Relaxed structures from a DFT study of F on O's site in amorphous In-Zn oxide (In:Zn = 2:1)

They can include metastable forms and reference structures, such as a clean host or a free molecule. Learned potentials proposed many of the starting structures, and made any amorphous part.

A periodic cell (FIn48O95Zn24, charge +1), relaxed in r2SCAN:
168
Lattice="13.0123 0 0 0 13.0123 0 0 0 13.0123" pbc="T T T"
O 3.714 1.346 0.558
O 10.783 6.497 0.655
In 2.762 12.326 0.657
In 4.202 9.383 0.843
In 9.234 2.822 0.925
O 2.741 7.927 0.947
Zn 7.593 0.146 1.047
Zn 5.781 4.917 0.971
O 7.732 11.128 0.981
O 0.926 5.595 1.062
O 7.22 6.272 1.14
Zn 9.695 10.94 1.179
Zn 1.221 9.279 1.417
O 0.265 12.118 1.382
In 12.175 1.006 1.547
O 0.95 2.293 1.497
In 7.46 8.875 1.604
O 11.211 2.903 1.676
O 4.007 5.51 1.688
O 2.755 10.558 1.86
O 10.453 12.64 2.139
In 12.977 4.099 2.191
O 10.845 9.768 2.265
O 8.175 1.389 2.357
O 5.64 3.19 2.384
In 11.188 7.487 2.389
In 4.471 1.465 2.508
F 5.655 12.705 2.494
O 8.688 4.033 2.574
In 2.236 6.714 2.63
O 0.372 7.929 2.562
O 5.457 9.142 2.555
O 2.81 0.157 2.734
O 8.912 7.838 2.846
In 12.065 11.437 2.966
In 8.034 5.949 3.106
O 11.523 5.38 3.327
Zn 5.967 10.945 3.308
Zn 7.305 2.777 3.368
Zn 10.479 3.736 3.461
Zn 9.415 0.535 3.624
In 4.446 4.481 3.606
O 12.605 0.571 3.717
O 7.725 10.252 3.66
In 1.528 1.504 3.851
In 2.678 11.426 3.87
O 0.45 3.285 4.044
O 6.173 5.636 3.999
O 0.79 10.549 3.969
O 2.598 5.315 4.108
In 9.728 9.497 4.105
O 3.65 2.445 4.215
Zn 4.55 8.698 4.261
O 2.695 7.994 4.351
O 11.251 8.048 4.463
O 10.15 2.217 4.618
In 0.468 8.381 4.619
O 4.461 10.692 4.654
O 11.186 11.035 4.838
O 8.881 5.636 5.049
O 7.034 2.62 5.244
Zn 0.953 4.633 5.226
O 8.573 12.606 5.166
Zn 11.851 1.539 5.37
O 1.816 12.942 5.381
In 11.015 6.222 5.503
Zn 7.508 10.857 5.489
O 0.162 6.494 5.657
O 5.146 7.58 5.815
In 0.094 11.52 5.787
O 5.489 0.168 5.868
In 3.304 6.435 5.886
In 4.911 2.296 5.974
In 8.982 3.649 6.003
In 6.586 5.848 6.034
O 9.076 9.804 6.067
O 4.693 4.592 6.168
O 10.952 4.351 6.397
O 0.52 9.422 6.388
In 7.45 0.794 6.541
Zn 4.85 11.526 6.507
In 10.019 11.765 6.546
O 0.195 2.284 6.659
O 11.76 12.953 6.747
O 1.987 5.006 6.773
O 6.588 10.5 7.148
In 1.548 0.778 7.388
O 8.849 2.159 7.413
O 7.641 4.685 7.392
O 10.837 7.411 7.449
O 3.263 2.033 7.514
Zn 0.901 6.531 7.536
O 7.433 7.426 7.506
O 2.696 7.566 7.62
In 5.577 8.684 7.572
Zn 12.067 8.951 7.558
Zn 3.231 3.986 7.741
In 9.167 8.616 7.711
O 4.041 10.263 7.747
O 1.061 11.598 7.693
O 5.977 1.95 7.793
In 12.092 3.533 7.865
In 2.023 9.628 7.891
O 11.01 10.478 7.995
O 8.559 12.53 7.958
Zn 7.249 3.129 8.568
O -0.001 5.204 8.724
O 0.273 8.068 8.839
In 12.193 12.005 8.791
In 4.558 1.075 9.041
Zn 9.515 1.324 8.971
In 7.804 5.997 9.105
In 7.453 11.163 9.107
O 0.456 0.737 9.225
O 5.244 7.481 9.195
O 3.137 12.568 9.266
O 3.116 4.955 9.425
O 9.801 5.594 9.516
In 11.563 6.681 9.494
O 8.681 9.447 9.514
O 11.017 2.883 9.552
In 3.243 7.147 9.695
O 5.847 12.526 9.672
O 10.755 0.152 9.902
O 6.554 4.484 9.914
O 2.622 9.323 9.974
In 4.152 10.899 9.991
O 8.007 2.055 10.132
O 5.983 9.962 10.38
Zn 1.622 12.607 10.363
In 1.152 4.779 10.53
O 0.196 11.125 10.453
In 12.24 1.611 10.672
O 4.347 2.245 10.703
Zn 10.444 4.298 10.808
In 0.583 8.883 10.829
Zn 7.096 0.574 10.874
In 4.645 4.351 10.855
O 11.467 8.28 10.857
O 7.826 6.928 11.002
In 6.051 7.922 11.127
O 8.125 11.783 11.077
O 0.692 2.886 11.224
O 12.13 5.321 11.208
O 1.635 6.83 11.163
In 9.755 9.339 11.304
Zn 7.571 3.543 11.372
O 4.502 6.494 11.565
In 9.845 12.814 11.76
O 2.804 4.207 12.09
O 1.585 0.145 12.191
O 9.144 4.28 12.312
In 6.399 11.094 12.256
Zn 5.199 1.819 12.408
O 10.616 10.968 12.395
O 4.136 11.069 12.426
O 11.758 0.594 12.454
O 5.967 3.65 12.525
In 12.717 11.56 12.47
O 6.228 0.202 12.623
O 8.777 1.231 12.734
In 2.036 2.306 12.679
O 0.544 9.661 12.737
In 8.848 6.44 12.789
In 2.882 6.111 12.889
Zn 12.438 6.071 12.885
O 6.043 9.014 12.943
O 8.864 8.59 13.011

A periodic cell (FIn48O95Zn24, charge +1), relaxed in HSE06:
168
Lattice="13.0123 0 0 0 13.0123 0 0 0 13.0123" pbc="T T T"
O 3.71 1.361 0.56
In 2.819 12.331 0.637
O 10.773 6.531 0.66
In 9.235 2.821 0.924
In 4.207 9.382 0.86
Zn 7.608 0.157 1.018
Zn 5.781 4.925 0.958
O 2.755 7.92 0.955
O 7.721 11.115 0.982
O 0.923 5.59 1.08
O 7.228 6.275 1.153
Zn 9.695 10.952 1.184
Zn 1.225 9.275 1.399
O 0.203 12.102 1.389
In 12.153 0.993 1.534
O 0.916 2.289 1.471
In 7.456 8.859 1.584
O 11.203 2.894 1.671
O 4.006 5.513 1.685
O 2.748 10.572 1.847
In 12.967 4.083 2.186
O 10.439 12.642 2.151
O 8.167 1.398 2.347
O 10.824 9.768 2.286
O 5.628 3.187 2.379
In 11.185 7.49 2.4
In 4.457 1.475 2.508
O 8.674 4.045 2.549
F 5.624 12.711 2.5
In 2.226 6.713 2.627
O 0.372 7.937 2.569
O 5.464 9.139 2.556
O 2.798 0.168 2.724
O 8.882 7.843 2.85
In 12.039 11.445 2.985
In 8.026 5.95 3.121
O 11.544 5.373 3.311
Zn 5.975 10.942 3.298
Zn 7.298 2.786 3.364
Zn 10.454 3.759 3.445
Zn 9.398 0.552 3.628
In 4.448 4.479 3.587
O 12.586 0.589 3.702
O 7.723 10.264 3.694
In 1.506 1.487 3.834
In 2.658 11.436 3.846
O 0.507 3.291 4.019
O 6.185 5.597 4.031
O 0.784 10.562 3.979
O 2.632 5.334 4.106
In 9.714 9.491 4.111
O 3.677 2.446 4.219
O 2.683 7.987 4.349
Zn 4.531 8.707 4.265
O 11.238 8.036 4.458
O 10.143 2.246 4.623
In 0.462 8.385 4.619
O 4.434 10.701 4.632
O 11.19 11.021 4.85
O 8.928 5.601 5.018
O 7.031 2.613 5.245
Zn 0.969 4.645 5.21
O 8.596 12.616 5.189
Zn 11.836 1.534 5.371
O 1.791 12.958 5.368
In 11.017 6.219 5.505
Zn 7.537 10.869 5.52
O 0.155 6.499 5.65
O 5.135 7.564 5.823
In 0.096 11.508 5.797
O 5.516 0.155 5.882
In 3.293 6.439 5.888
In 4.92 2.272 5.969
In 8.989 3.648 6.01
In 6.537 5.806 6.064
O 9.099 9.793 6.083
O 4.684 4.588 6.21
O 10.941 4.372 6.43
O 0.524 9.415 6.389
Zn 4.863 11.503 6.486
In 7.459 0.794 6.551
In 10.036 11.763 6.557
O 0.163 2.302 6.674
O 11.777 12.947 6.734
O 1.989 5.01 6.767
O 6.594 10.465 7.163
In 1.515 0.802 7.362
O 8.839 2.162 7.415
O 7.654 4.69 7.387
O 3.253 2.011 7.51
Zn 0.896 6.527 7.534
O 7.418 7.404 7.536
O 10.824 7.42 7.458
O 2.686 7.562 7.622
In 5.575 8.666 7.567
Zn 12.058 8.955 7.562
Zn 3.24 3.984 7.734
In 9.142 8.595 7.71
O 4.04 10.245 7.733
O 1.08 11.602 7.683
O 5.962 1.946 7.786
In 12.088 3.559 7.878
In 2.024 9.623 7.884
O 8.558 12.512 7.946
O 11.043 10.508 7.992
Zn 7.23 3.124 8.563
O 0.001 5.211 8.74
O 0.266 8.071 8.846
In 12.214 12.013 8.79
In 4.552 1.06 9.031
Zn 9.522 1.359 8.983
In 7.823 5.98 9.117
In 7.472 11.156 9.108
O 0.472 0.728 9.22
O 5.207 7.535 9.218
O 3.168 12.545 9.325
O 3.112 4.953 9.431
O 9.814 5.619 9.542
In 11.575 6.69 9.504
O 8.713 9.454 9.51
O 11.04 2.892 9.565
O 5.865 12.516 9.622
In 3.229 7.143 9.695
O 10.766 0.165 9.888
O 6.548 4.491 9.899
In 4.182 10.869 9.941
O 2.615 9.331 9.959
O 8.004 2.061 10.136
O 5.994 9.97 10.407
Zn 1.626 12.598 10.374
In 1.159 4.78 10.541
O 0.188 11.135 10.463
In 12.258 1.605 10.661
O 4.394 2.252 10.672
Zn 7.09 0.557 10.839
In 4.64 4.35 10.849
Zn 10.465 4.313 10.823
In 0.584 8.896 10.817
O 11.474 8.286 10.855
O 7.795 6.902 11.011
In 6.042 7.917 11.136
O 8.129 11.789 11.074
O 0.713 2.875 11.199
O 12.152 5.33 11.222
O 1.649 6.829 11.163
In 9.771 9.337 11.307
Zn 7.564 3.555 11.365
O 4.5 6.481 11.564
In 9.857 12.814 11.733
O 2.8 4.2 12.097
O 1.603 0.134 12.213
O 9.142 4.284 12.317
In 6.403 11.096 12.264
O 11.771 0.587 12.432
Zn 5.191 1.827 12.401
O 10.606 10.974 12.389
O 5.959 3.663 12.512
O 4.174 11.067 12.477
In 12.713 11.551 12.477
O 6.238 0.211 12.6
O 8.822 1.221 12.742
In 2.016 2.303 12.687
O 0.536 9.652 12.722
In 8.838 6.439 12.795
In 2.889 6.106 12.888
Zn 12.432 6.089 12.902
O 6.032 9.001 12.947
O 8.847 8.582 12.984
